Relaxed structures: Im-3m V(100) on Pnma PtSi(100)

10 cells of V(100) on 4 of PtSi(100), with [001] along [001]; the film is strained by −0.4% and −3.1% in the plane and +1.9% along its normal. The learned potential PET-MAD placed the film on the substrate, for up to three pairs of terminations. DFT then relaxed up to 6 Å on each side of the interface, with the rest of the substrate held and the rest of the film rigid, and the same atoms of each slab alone.

The interface (Pt40Si40V80), relaxed in r2SCAN+rVV10:
160
Lattice="0 5.9317 0 -14.4246 0 0 0 0 38.4" pbc="T T F"
Si -13.532 0.511 6.827
Si -9.926 0.511 6.827
Si -6.319 0.511 6.827
Si -2.713 0.511 6.827
Pt -11.729 1.81 7.643
Pt -8.123 1.81 7.643
Pt -4.517 1.81 7.643
Pt -0.911 1.81 7.643
Pt -13.53 4.213 7.75
Pt -9.924 4.213 7.75
Pt -6.318 4.213 7.75
Pt -2.712 4.213 7.75
Si -11.725 5.472 8.591
Si -8.119 5.472 8.591
Si -4.513 5.472 8.591
Si -0.907 5.472 8.591
Si -13.527 2.467 9.424
Si -9.921 2.467 9.424
Si -6.315 2.467 9.424
Si -2.709 2.467 9.424
Pt -11.726 1.109 10.48
Pt -8.12 1.109 10.48
Pt -4.513 1.109 10.48
Pt -0.907 1.109 10.48
Pt -13.53 4.755 10.569
Pt -9.924 4.755 10.569
Pt -6.318 4.755 10.569
Pt -2.712 4.755 10.569
Si -11.725 3.408 11.444
Si -8.119 3.408 11.444
Si -4.513 3.408 11.444
Si -0.907 3.408 11.444
Si -13.523 0.491 12.31
Si -9.917 0.491 12.31
Si -6.311 0.491 12.31
Si -2.705 0.491 12.31
Pt -11.72 1.819 13.276
Pt -8.114 1.819 13.276
Pt -4.508 1.819 13.276
Pt -0.901 1.819 13.276
Pt -13.523 4.113 13.333
Pt -9.917 4.113 13.333
Pt -6.311 4.113 13.333
Pt -2.705 4.113 13.333
Si -11.72 5.441 14.3
Si -8.114 5.441 14.3
Si -4.508 5.441 14.3
Si -0.901 5.441 14.3
Si -13.523 2.454 15.092
Si -9.921 2.486 15.116
Si -6.309 2.486 15.117
Si -2.706 2.454 15.092
Pt -13.502 4.8 16.003
Pt -2.728 4.8 16.003
Pt -0.903 1.127 16.127
Pt -11.725 1.167 16.105
Pt -8.115 1.188 16.087
Pt -4.505 1.168 16.105
Pt -9.926 4.814 16.107
Pt -6.303 4.814 16.107
Si -0.901 3.368 16.966
Si -11.703 3.422 17.111
Si -4.524 3.423 17.111
Si -8.114 3.451 17.106
Si -13.575 0.487 18.02
Si -10.036 0.493 18.014
Si -6.189 0.493 18.015
Si -2.65 0.486 18.021
Pt -13.637 4.073 18.585
Pt -2.588 4.073 18.585
Pt -9.886 4.047 18.821
Pt -6.339 4.046 18.821
Pt -8.113 1.751 18.894
Pt -11.794 1.823 18.97
Pt -4.43 1.823 18.97
Pt -0.9 1.803 19.071
Si -8.112 5.425 19.618
Si -11.932 4.466 20.077
Si -4.292 4.466 20.078
Si -0.9 4.545 20.139
V -10.376 0.149 20.83
V -5.848 0.149 20.83
V -13.635 0.193 20.831
V -2.59 0.193 20.831
V -13.676 2.974 21.079
V -2.549 2.974 21.079
V -10.584 2.907 21.237
V -5.64 2.906 21.238
V -8.112 3.507 21.158
V -8.112 0.817 21.562
V -0.899 1.559 22.355
V -12.315 1.525 22.478
V -3.908 1.524 22.479
V -0.899 4.547 22.537
V -12.348 4.561 22.531
V -3.875 4.561 22.532
V -9.527 4.765 22.803
V -6.695 4.765 22.803
V -9.544 1.8 22.959
V -6.679 1.8 22.959
V -13.91 0.128 23.951
V -2.311 0.128 23.951
V -13.914 3.062 23.979
V -2.307 3.063 23.98
V -11.087 0.129 24.193
V -5.134 0.129 24.194
V -11.084 3.156 24.175
V -5.137 3.156 24.175
V -8.11 3.318 24.335
V -8.11 0.254 24.358
V -0.897 4.585 25.533
V -12.519 1.607 25.631
V -3.699 1.607 25.631
V -0.897 1.624 25.578
V -12.508 4.591 25.607
V -3.711 4.591 25.607
V -9.6 4.637 25.741
V -6.618 4.637 25.741
V -9.601 1.685 25.778
V -6.617 1.685 25.778
V -13.879 0.161 27.174
V -10.994 0.161 27.174
V -8.109 0.161 27.174
V -5.224 0.161 27.174
V -2.339 0.161 27.174
V -13.879 3.127 27.174
V -10.994 3.127 27.174
V -8.109 3.127 27.174
V -5.224 3.127 27.174
V -2.339 3.127 27.174
V -12.437 1.643 28.723
V -9.552 1.643 28.723
V -6.667 1.643 28.723
V -3.782 1.643 28.723
V -0.897 1.643 28.723
V -12.437 4.609 28.723
V -9.552 4.609 28.723
V -6.667 4.609 28.723
V -3.782 4.609 28.723
V -0.897 4.609 28.723
V -13.879 0.156 30.24
V -10.994 0.156 30.24
V -8.109 0.156 30.24
V -5.224 0.156 30.24
V -2.34 0.156 30.24
V -13.879 3.122 30.24
V -10.994 3.122 30.24
V -8.109 3.122 30.24
V -5.224 3.122 30.24
V -2.34 3.122 30.24
V -12.44 1.637 31.619
V -9.555 1.637 31.619
V -6.67 1.637 31.619
V -3.785 1.637 31.619
V -0.9 1.637 31.619
V -12.44 4.603 31.619
V -9.555 4.603 31.619
V -6.67 4.603 31.619
V -3.785 4.603 31.619
V -0.9 4.603 31.619

The strained slab of Im-3m V(100) alone (V80), relaxed in r2SCAN+rVV10:
80
Lattice="0 5.9317 0 -14.4246 0 0 0 0 24" pbc="T T F"
V -13.881 0.167 6.867
V -10.996 0.167 6.867
V -8.111 0.167 6.867
V -5.226 0.167 6.867
V -2.342 0.167 6.867
V -13.881 3.133 6.867
V -10.996 3.133 6.867
V -8.111 3.133 6.867
V -5.226 3.133 6.867
V -2.342 3.133 6.867
V -12.437 1.652 8.206
V -9.552 1.652 8.206
V -6.667 1.652 8.206
V -3.782 1.652 8.206
V -0.897 1.652 8.206
V -12.437 4.618 8.206
V -9.552 4.618 8.206
V -6.667 4.618 8.206
V -3.782 4.618 8.206
V -0.897 4.618 8.206
V -13.878 0.171 9.706
V -10.993 0.171 9.706
V -8.108 0.171 9.706
V -5.223 0.171 9.706
V -2.338 0.171 9.706
V -13.878 3.136 9.706
V -10.993 3.136 9.706
V -8.108 3.136 9.706
V -5.223 3.136 9.706
V -2.338 3.136 9.706
V -12.434 1.655 11.261
V -9.549 1.655 11.261
V -6.664 1.655 11.261
V -3.779 1.655 11.261
V -0.894 1.655 11.261
V -12.434 4.621 11.261
V -9.549 4.621 11.261
V -6.664 4.621 11.261
V -3.779 4.621 11.261
V -0.894 4.621 11.261
V -13.876 0.172 12.736
V -10.991 0.172 12.736
V -8.106 0.172 12.736
V -5.221 0.172 12.736
V -2.336 0.172 12.736
V -13.876 3.138 12.736
V -10.991 3.138 12.736
V -8.106 3.138 12.736
V -5.221 3.138 12.736
V -2.336 3.138 12.736
V -12.434 1.654 14.286
V -9.549 1.654 14.286
V -6.664 1.654 14.286
V -3.779 1.654 14.286
V -0.894 1.654 14.286
V -12.434 4.62 14.286
V -9.549 4.62 14.286
V -6.664 4.62 14.286
V -3.779 4.62 14.286
V -0.894 4.62 14.286
V -13.876 0.168 15.803
V -10.992 0.168 15.803
V -8.107 0.168 15.803
V -5.222 0.168 15.803
V -2.337 0.168 15.803
V -13.876 3.134 15.803
V -10.992 3.134 15.803
V -8.107 3.134 15.803
V -5.222 3.134 15.803
V -2.337 3.134 15.803
V -12.437 1.648 17.181
V -9.552 1.648 17.181
V -6.667 1.648 17.181
V -3.782 1.648 17.181
V -0.897 1.648 17.181
V -12.437 4.614 17.181
V -9.552 4.614 17.181
V -6.667 4.614 17.181
V -3.782 4.614 17.181
V -0.897 4.614 17.181
